Relaxed point defects in PtSnSe (Pca21)

Each is one defect in a periodic cell, named by the atoms that it adds and removes. Nearby atoms may have rearranged, and its site needn't be the most stable one. Unless it was free, the lattice is the bulk crystal's, which may come from another functional.

Se in place of one Sn atom (Pt36Se37Sn35, charge +2), relaxed in r2SCAN+rVV10:
108
Lattice="0 -6.309 12.5389 12.5865 0 -6.2695 6.2932 12.6181 0" pbc="T T T"
Sn 14.961 7.128 -5.56
Sn 18.124 11.806 -5.514
Se 11.826 2.343 -3.903
Se 15 3.999 -3.86
Se 15 10.161 -3.885
Pt 9.451 1.597 -3.134
Pt 12.629 4.689 -3.139
Pt 15.771 7.856 -3.123
Pt 12.612 10.969 -3.137
Sn 10.216 -0.816 -2.373
Sn 7.061 0.778 -2.383
Sn 13.357 0.809 -2.378
Sn 10.208 5.491 -2.396
Sn 13.323 7.122 -2.378
Se 3.926 2.362 -0.757
Se 10.202 2.356 -0.758
Se 7.055 3.956 -0.77
Se 13.335 3.962 -0.765
Se 10.217 8.671 -0.763
Se 7.07 10.273 -0.767
Se 13.359 10.27 -0.759
Se 16.517 8.656 -0.745
Pt 15.737 4.738 -0.075
Pt 9.424 -1.614 0.007
Pt 6.282 1.609 -0.009
Pt 12.563 1.614 -0.003
Pt 3.134 4.702 0.033
Pt 9.397 4.711 -0.005
Pt 6.288 7.93 -0.009
Pt 12.568 7.929 -0.001
Pt 9.436 11.016 -0.004
Sn 2.391 0.811 0.75
Sn 5.545 5.518 0.729
Sn 11.797 5.518 0.741
Sn 5.535 -0.801 0.755
Sn 11.819 -0.799 0.759
Sn 8.675 0.806 0.759
Sn 8.682 7.132 0.751
Sn 14.962 7.147 0.769
Se 14.984 4.009 2.267
Se 11.822 -3.961 2.382
Se 8.664 -2.343 2.382
Se 5.521 2.332 2.355
Se 11.789 2.363 2.353
Se 8.56 4.001 2.398
Se 5.535 8.647 2.363
Se 11.817 8.657 2.369
Se 8.672 10.278 2.369
Pt 6.301 -1.61 3.137
Pt 12.599 -1.604 3.139
Pt 9.43 1.623 3.147
Pt 3.16 1.654 3.136
Pt 12.593 4.708 3.103
Pt 9.462 7.933 3.135
Pt 6.315 11.005 3.139
Pt 6.227 4.719 3.167
Pt 15.75 7.929 3.151
Sn 3.906 -0.79 3.884
Sn 10.205 -0.798 3.893
Sn 7.049 0.799 3.898
Sn 13.344 0.826 3.861
Se 3.898 5.495 3.872
Sn 10.201 5.516 3.891
Sn 16.512 5.517 3.882
Sn 7.072 7.143 3.905
Sn 13.349 7.118 3.892
Se 10.214 -3.961 5.52
Se 7.06 -2.35 5.509
Se 0.768 -2.342 5.514
Se 13.361 -2.349 5.521
Se 3.93 2.344 5.5
Se 10.214 2.352 5.509
Se 16.52 2.355 5.484
Se 7.056 3.956 5.519
Se 13.366 3.959 5.472
Se 10.222 8.669 5.511
Pt 6.285 -4.705 6.273
Pt 12.575 -4.703 6.271
Pt 3.131 -1.606 6.267
Pt 9.423 -1.611 6.274
Pt 6.279 1.609 6.273
Pt 12.569 1.618 6.253
Pt 9.434 4.7 6.271
Pt 15.733 4.667 6.257
Pt 6.289 7.928 6.285
Sn 8.681 -5.532 7.022
Sn 5.53 -0.808 7.024
Sn 11.824 -0.802 7.02
Sn 2.376 0.806 7.009
Sn 8.677 0.803 7.022
Sn 5.56 5.515 7.034
Sn 11.843 5.491 7.018
Sn 8.694 7.12 7.026
Se 5.533 -3.976 8.64
Se 8.663 -2.362 8.64
Se 2.373 -2.345 8.643
Se 5.527 2.34 8.632
Se 11.81 2.336 8.625
Se 8.677 3.956 8.643
Pt 3.171 -4.691 9.406
Pt 6.302 -1.617 9.406
Pt 3.164 1.621 9.377
Pt 9.455 1.608 9.407
Pt 6.313 4.693 9.41
Sn 3.903 -0.808 10.16
Sn 7.06 0.801 10.152
Sn 10.217 5.508 10.151
Sn 7.071 7.117 10.163

One Pt vacancy (Pt35Se36Sn36, charge -4), relaxed in r2SCAN+rVV10:
107
Lattice="0 -6.309 12.5389 12.5865 0 -6.2695 6.2932 12.6181 0" pbc="T T T"
Sn 14.981 7.093 -5.525
Sn 18.138 11.813 -5.53
Se 11.842 2.363 -3.92
Se 14.968 3.963 -3.908
Se 14.961 10.279 -3.893
Pt 9.459 1.618 -3.143
Pt 12.612 4.703 -3.141
Pt 15.75 7.908 -3.144
Pt 12.611 11.032 -3.11
Sn 10.205 -0.79 -2.381
Sn 13.356 0.811 -2.394
Sn 10.217 5.509 -2.39
Sn 13.351 7.128 -2.391
Sn 7.096 0.846 -2.2
Se 3.964 2.372 -0.796
Se 10.229 2.36 -0.771
Se 7.105 3.913 -0.807
Se 13.363 3.961 -0.767
Se 16.522 8.629 -0.78
Se 10.234 8.687 -0.752
Se 7.061 10.253 -0.777
Se 13.356 10.261 -0.75
Pt 9.436 -1.607 -0.006
Pt 12.577 1.607 -0.006
Pt 3.138 4.689 -0.027
Pt 9.423 4.727 -0.017
Pt 15.732 4.694 -0.002
Pt 6.271 7.903 -0.001
Pt 12.588 7.907 0
Pt 9.483 11.038 0.027
Sn 2.449 0.847 0.719
Sn 8.506 0.788 0.67
Sn 5.569 5.433 0.71
Sn 8.679 7.131 0.748
Sn 14.985 7.107 0.74
Sn 11.806 -0.795 0.751
Sn 5.617 -0.615 0.768
Sn 11.823 5.503 0.751
Se 5.487 2.327 2.312
Se 11.81 -3.972 2.369
Se 8.657 -2.356 2.358
Se 11.787 2.339 2.355
Se 8.655 3.959 2.356
Se 14.954 3.957 2.372
Se 5.519 8.646 2.358
Se 11.813 8.662 2.369
Se 8.673 10.278 2.36
Pt 6.294 -1.622 3.12
Pt 12.58 -1.608 3.129
Pt 3.164 1.618 3.147
Pt 9.415 1.593 3.078
Pt 15.736 1.603 3.134
Pt 6.291 4.679 3.137
Pt 12.593 4.699 3.134
Pt 9.443 7.924 3.141
Pt 15.743 7.912 3.132
Pt 6.3 11.01 3.126
Sn 7.019 0.818 3.848
Sn 3.923 -0.804 3.874
Sn 10.172 -0.796 3.87
Sn 13.331 0.807 3.881
Sn 3.915 5.497 3.877
Sn 10.193 5.5 3.884
Sn 16.493 5.502 3.889
Sn 7.051 7.098 3.88
Sn 13.344 7.119 3.894
Se 10.211 -3.966 5.514
Se 7.086 -2.369 5.528
Se 0.767 -2.345 5.502
Se 13.35 -2.343 5.503
Se 3.926 2.345 5.518
Se 16.505 2.346 5.509
Se 10.236 2.373 5.495
Se 7.076 3.951 5.505
Se 13.356 3.964 5.515
Se 10.221 8.671 5.511
Pt 6.293 -4.705 6.286
Pt 12.598 -4.696 6.266
Pt 3.137 -1.603 6.259
Pt 9.432 -1.609 6.271
Pt 6.289 1.604 6.261
Pt 12.581 1.599 6.277
Pt 9.439 4.704 6.275
Pt 15.722 4.705 6.271
Pt 6.293 7.913 6.256
Sn 5.545 -0.816 7.014
Sn 11.827 -0.804 7.021
Sn 2.382 0.797 7.019
Sn 8.694 0.817 7.003
Sn 5.547 5.499 7.018
Sn 8.687 7.117 7.029
Sn 8.674 -5.515 7.054
Sn 11.828 5.51 7.058
Se 2.361 -2.345 8.63
Se 8.681 -2.341 8.643
Se 5.513 2.341 8.636
Se 11.8 2.339 8.621
Se 8.67 3.966 8.646
Se 5.533 -3.972 8.665
Pt 3.147 -4.695 9.414
Pt 6.318 -1.592 9.401
Pt 9.457 1.611 9.404
Pt 6.29 4.695 9.406
Sn 3.915 -0.812 10.139
Sn 7.065 0.808 10.164
Sn 10.223 5.524 10.182
Sn 7.06 7.107 10.161

Se in place of one Sn atom (Pt36Se37Sn35, charge -2), relaxed in r2SCAN+rVV10:
108
Lattice="0 -6.309 12.5389 12.5865 0 -6.2695 6.2932 12.6181 0" pbc="T T T"
Sn 14.976 7.08 -5.498
Sn 18.116 11.804 -5.52
Se 14.902 3.884 -3.973
Se 11.796 2.342 -3.916
Se 14.969 10.232 -3.901
Pt 9.448 1.605 -3.134
Pt 12.609 4.689 -3.141
Pt 15.78 7.893 -3.133
Pt 12.602 10.996 -3.131
Sn 10.202 -0.811 -2.388
Sn 7.059 0.797 -2.376
Sn 13.345 0.813 -2.389
Sn 10.221 5.503 -2.383
Sn 13.393 7.084 -2.38
Se 3.924 2.347 -0.761
Se 10.216 2.357 -0.758
Se 7.051 3.969 -0.752
Se 13.373 3.96 -0.791
Se 10.217 8.661 -0.757
Se 16.537 8.7 -0.752
Se 7.065 10.27 -0.767
Se 13.359 10.261 -0.756
Pt 9.431 -1.601 0.005
Pt 6.278 1.605 0.001
Pt 12.576 1.614 -0.006
Pt 3.141 4.686 -0.004
Pt 9.436 4.701 -0.002
Pt 15.74 4.72 -0.027
Pt 6.283 7.912 -0.006
Pt 12.587 7.912 -0.008
Pt 9.423 11.015 0.004
Sn 11.838 5.497 0.74
Sn 14.995 7.126 0.74
Sn 5.528 -0.807 0.76
Sn 11.83 -0.796 0.755
Sn 2.378 0.823 0.755
Sn 8.676 0.807 0.751
Sn 5.512 5.508 0.791
Sn 8.677 7.107 0.753
Se 14.945 3.952 2.335
Se 11.813 -3.953 2.381
Se 8.667 -2.348 2.376
Se 5.494 2.348 2.363
Se 11.809 2.342 2.371
Se 8.634 3.947 2.362
Se 5.538 8.649 2.363
Se 11.815 8.644 2.366
Se 8.672 10.271 2.375
Pt 6.305 -1.617 3.14
Pt 12.597 -1.61 3.134
Pt 3.158 1.601 3.134
Pt 9.45 1.614 3.139
Pt 12.594 4.694 3.132
Pt 9.442 7.917 3.136
Pt 15.737 7.923 3.134
Pt 6.306 11.01 3.134
Pt 6.306 4.7 3.158
Sn 3.917 -0.8 3.89
Sn 10.207 -0.802 3.886
Sn 7.048 0.811 3.879
Sn 13.359 0.803 3.884
Sn 10.192 5.496 3.876
Sn 16.49 5.498 3.869
Sn 7.044 7.112 3.906
Sn 13.349 7.107 3.884
Se 4.114 5.67 4.062
Se 10.212 -3.956 5.511
Se 7.068 -2.352 5.511
Se 13.36 -2.367 5.498
Se 0.786 -2.333 5.506
Se 16.505 2.337 5.51
Se 3.941 2.377 5.496
Se 10.224 2.352 5.514
Se 7.073 3.962 5.523
Se 13.361 3.955 5.499
Se 10.221 8.661 5.508
Pt 6.288 -4.709 6.269
Pt 12.569 -4.713 6.257
Pt 3.146 -1.601 6.272
Pt 9.437 -1.607 6.272
Pt 6.291 1.607 6.272
Pt 12.587 1.598 6.269
Pt 9.435 4.699 6.273
Pt 15.721 4.691 6.258
Pt 6.312 7.94 6.284
Sn 8.682 -5.519 7.023
Sn 5.541 -0.805 7.029
Sn 11.841 -0.819 7.019
Sn 2.401 0.822 7.007
Sn 8.687 0.802 7.026
Sn 5.537 5.531 7.015
Sn 11.836 5.494 7.026
Sn 8.694 7.113 7.023
Se 5.522 -3.969 8.639
Se 8.672 -2.356 8.641
Se 2.375 -2.348 8.645
Se 5.523 2.343 8.632
Se 11.83 2.322 8.646
Se 8.669 3.959 8.645
Pt 3.162 -4.7 9.407
Pt 6.307 -1.614 9.409
Pt 3.165 1.607 9.403
Pt 9.459 1.608 9.41
Pt 6.306 4.696 9.395
Sn 7.058 7.109 10.149
Sn 3.918 -0.804 10.166
Sn 7.063 0.802 10.156
Sn 10.209 5.503 10.161

One Pt vacancy (Pt35Se36Sn36, charge -3, atomic moments summing to 0.8 μB), relaxed in r2SCAN+rVV10:
107
Lattice="0 -6.309 12.5389 12.5865 0 -6.2695 6.2932 12.6181 0" pbc="T T T"
Sn 14.979 7.097 -5.525
Sn 18.136 11.816 -5.524
Se 11.844 2.361 -3.915
Se 14.966 3.962 -3.905
Se 14.961 10.277 -3.896
Pt 9.466 1.618 -3.148
Pt 12.61 4.7 -3.141
Pt 15.747 7.911 -3.142
Pt 12.611 11.032 -3.114
Sn 10.208 -0.794 -2.387
Sn 13.354 0.808 -2.386
Sn 10.215 5.509 -2.39
Sn 13.349 7.122 -2.389
Sn 7.105 0.845 -2.223
Se 10.195 2.343 -0.757
Se 3.973 2.373 -0.791
Se 7.099 3.919 -0.809
Se 13.356 3.956 -0.764
Se 16.52 8.627 -0.776
Se 10.233 8.687 -0.756
Se 7.076 10.262 -0.764
Se 13.363 10.253 -0.758
Pt 9.438 -1.63 -0.015
Pt 12.561 1.604 -0.002
Pt 3.139 4.69 -0.021
Pt 9.42 4.721 -0.018
Pt 15.726 4.693 0
Pt 6.277 7.905 0.001
Pt 12.584 7.909 0
Pt 9.484 11.051 0.021
Sn 8.504 0.741 0.679
Sn 2.447 0.857 0.725
Sn 5.569 5.437 0.714
Sn 8.684 7.128 0.748
Sn 14.979 7.105 0.746
Sn 11.804 -0.802 0.752
Sn 5.631 -0.665 0.785
Sn 11.819 5.5 0.752
Se 5.481 2.332 2.321
Se 11.812 -3.973 2.371
Se 8.658 -2.367 2.361
Se 11.786 2.337 2.357
Se 8.651 3.962 2.356
Se 14.955 3.956 2.375
Se 5.522 8.644 2.36
Se 11.815 8.658 2.373
Se 8.677 10.281 2.365
Pt 6.298 -1.626 3.139
Pt 12.578 -1.612 3.132
Pt 9.403 1.593 3.076
Pt 15.736 1.603 3.136
Pt 6.289 4.681 3.139
Pt 12.593 4.697 3.134
Pt 9.445 7.924 3.14
Pt 15.745 7.91 3.135
Pt 6.304 11.007 3.128
Pt 3.161 1.617 3.153
Sn 3.92 -0.803 3.883
Sn 10.17 -0.799 3.87
Sn 7.009 0.823 3.858
Sn 13.332 0.804 3.879
Sn 3.911 5.497 3.879
Sn 10.194 5.5 3.883
Sn 16.498 5.5 3.889
Sn 7.053 7.099 3.882
Sn 13.346 7.114 3.897
Se 10.213 -3.965 5.515
Se 7.081 -2.366 5.53
Se 0.766 -2.347 5.506
Se 13.352 -2.344 5.505
Se 3.919 2.345 5.523
Se 16.507 2.345 5.509
Se 10.222 2.36 5.482
Se 7.067 3.956 5.507
Se 13.355 3.963 5.512
Se 10.219 8.669 5.513
Pt 6.291 -4.706 6.287
Pt 12.595 -4.695 6.266
Pt 3.133 -1.605 6.264
Pt 9.429 -1.609 6.271
Pt 6.283 1.61 6.266
Pt 12.576 1.599 6.269
Pt 9.434 4.7 6.272
Pt 15.724 4.702 6.269
Pt 6.292 7.912 6.26
Sn 8.675 -5.517 7.049
Sn 5.539 -0.812 7.02
Sn 11.826 -0.806 7.021
Sn 2.373 0.799 7.022
Sn 8.686 0.814 7.005
Sn 5.541 5.5 7.024
Sn 8.687 7.116 7.03
Sn 11.828 5.507 7.051
Se 2.363 -2.346 8.636
Se 8.681 -2.345 8.639
Se 5.518 2.34 8.644
Se 11.807 2.339 8.621
Se 8.677 3.968 8.648
Se 5.535 -3.975 8.667
Pt 3.148 -4.688 9.415
Pt 6.319 -1.594 9.403
Pt 9.459 1.613 9.401
Pt 6.302 4.693 9.41
Sn 3.916 -0.812 10.143
Sn 7.069 0.805 10.167
Sn 10.227 5.532 10.174
Sn 7.063 7.109 10.164
